Relaxed point defects in TiMnCo (Cmcm)

Each is one defect in a periodic cell, named by the atoms that it adds and removes. Nearby atoms may have rearranged, and its site needn't be the most stable one. Unless it was free, the lattice is the bulk crystal's, which may come from another functional.

One Ti vacancy (Co16Mn16Ti15, net moment 53.4 μB), relaxed in r2SCAN:
47
Lattice="-5.0877 0 7.7632 -5.0877 0 -7.7632 5.0877 -8.2339 0" pbc="T T T"
Mn -1.298 -7.562 -5.808
Co -2.568 -5.5 -5.802
Mn -3.84 -3.433 -5.815
Co -5.088 -1.377 -5.833
Ti 0 -5.499 -4.356
Ti -2.547 -1.404 -4.332
Co 0 -8.227 -3.881
Co -2.55 -4.117 -3.872
Ti -2.557 -6.836 -3.412
Ti -5.088 -2.712 -3.412
Co 0 -6.844 -1.946
Mn -3.839 -4.793 -1.94
Mn -1.258 -4.8 -1.942
Mn 1.258 -4.8 -1.942
Co -2.545 -2.729 -1.933
Mn -6.378 -0.669 -1.93
Mn -3.798 -0.669 -1.93
Mn -1.282 -0.684 -1.942
Ti -5.088 -2.743 -0.472
Ti 0 -2.731 -0.464
Ti -2.653 -6.785 -0.417
Ti 2.653 -6.785 -0.417
Co -5.088 -8.21 -0.011
Co -2.527 -4.111 0.009
Co 2.527 -4.111 0.009
Co -5.088 -0.01 0.005
Ti 0 -5.54 0.446
Ti -7.646 -1.391 0.458
Ti -2.53 -1.391 0.458
Mn -1.29 -7.568 1.943
Mn 1.29 -7.568 1.943
Mn -6.362 -3.434 1.948
Mn -3.813 -3.434 1.948
Mn -1.247 -3.433 1.948
Co -5.088 -1.397 1.943
Mn -3.79 -7.562 1.955
Co -2.52 -5.5 1.961
Ti 0 -5.524 3.428
Ti -2.54 -1.404 3.431
Co -2.538 -4.117 3.891
Co -5.088 -0.003 3.883
Ti -5.088 -2.727 4.328
Ti -2.53 -6.836 4.351
Co 0 -6.843 5.841
Mn -1.249 -4.793 5.823
Co -2.543 -2.729 5.83
Mn -3.805 -0.684 5.821

One Mn vacancy (Co16Mn15Ti16, net moment 48.8 μB), relaxed in r2SCAN:
47
Lattice="-5.0877 0 7.7632 -5.0877 0 -7.7632 5.0877 -8.2339 0" pbc="T T T"
Mn -1.281 -7.563 -5.822
Co -2.519 -5.501 -5.822
Mn -3.813 -3.447 -5.822
Co -5.087 -1.407 -5.822
Ti 0.001 -5.54 -4.298
Ti -2.515 -1.424 -4.323
Co 0 -8.231 -3.879
Co -2.515 -4.108 -3.883
Ti -2.547 -6.823 -3.424
Ti -5.096 -2.698 -3.448
Mn -3.84 -4.782 -1.955
Co -0.009 -6.832 -1.914
Mn -1.276 -4.778 -1.895
Mn 1.248 -4.782 -1.927
Co -2.555 -2.72 -1.919
Mn -6.372 -0.669 -1.939
Mn -3.803 -0.665 -1.945
Mn -1.285 -0.669 -1.943
Ti -2.557 -6.837 -0.464
Ti 2.541 -6.823 -0.458
Ti -5.086 -2.719 -0.528
Ti -0.009 -2.698 -0.434
Co -7.603 -4.108 0.002
Co -5.082 -0.03 0.022
Co -2.67 -4.093 0.069
Ti -5.087 -5.54 0.416
Ti -7.603 -1.424 0.441
Ti -2.541 -1.382 0.438
Ti -0.018 -5.515 0.462
Mn -3.804 -7.574 1.941
Mn -1.291 -7.561 1.941
Mn 1.293 -7.545 1.941
Co -2.607 -5.482 1.941
Mn -6.23 -3.471 1.941
Mn -1.299 -3.431 1.941
Co -4.932 -1.45 1.941
Ti -0.018 -5.515 3.42
Ti -2.541 -1.382 3.444
Co -2.67 -4.093 3.813
Co -5.082 -0.03 3.86
Ti -2.557 -6.837 4.345
Ti -5.086 -2.719 4.409
Co -0.009 -6.832 5.796
Mn -1.276 -4.778 5.777
Co -2.555 -2.72 5.8
Mn -3.803 -0.665 5.826
Co 0 -8.231 7.761

One Co vacancy (Co15Mn16Ti16, net moment 50.1 μB), relaxed in r2SCAN:
47
Lattice="-5.0877 0 7.7632 -5.0877 0 -7.7632 5.0877 -8.2339 0" pbc="T T T"
Mn -1.277 -7.599 -5.975
Co -5.088 -1.425 -5.996
Co -2.533 -5.525 -5.831
Mn -3.824 -3.452 -5.804
Ti 0 -5.553 -4.372
Ti -2.533 -1.4 -4.319
Co -5.088 -0.017 -3.965
Co -2.528 -4.117 -3.882
Ti -2.533 -6.834 -3.445
Ti -5.088 -2.697 -3.434
Co 0 -6.839 -1.976
Mn -3.824 -4.782 -1.959
Mn -6.371 -0.66 -1.967
Mn -3.805 -0.66 -1.967
Mn -1.253 -4.788 -1.945
Mn 1.253 -4.788 -1.945
Co -2.533 -2.709 -1.932
Mn -1.277 -0.635 -1.788
Ti -2.474 -6.792 -0.468
Ti 2.474 -6.792 -0.468
Ti -5.088 -2.703 -0.471
Ti 0 -2.773 -0.434
Co -2.544 -4.117 0
Co 2.544 -4.117 0
Co -5.088 0 0
Ti -5.088 -5.461 0.434
Ti 0 -5.531 0.471
Ti -7.562 -1.441 0.468
Ti -2.613 -1.441 0.468
Mn -3.81 -7.599 1.788
Co -2.554 -5.525 1.932
Mn -6.341 -3.446 1.945
Mn -3.834 -3.446 1.945
Mn -1.283 -7.574 1.967
Mn 1.283 -7.574 1.967
Mn -1.264 -3.452 1.959
Co -5.088 -1.395 1.976
Ti 0 -5.537 3.434
Ti -2.555 -1.4 3.445
Co -2.56 -4.117 3.882
Co 0 -8.217 3.965
Ti -2.555 -6.834 4.319
Ti -5.088 -2.681 4.372
Mn -1.264 -4.782 5.804
Co -2.554 -2.709 5.831
Co 0 -6.809 5.996
Mn -3.81 -0.635 5.975
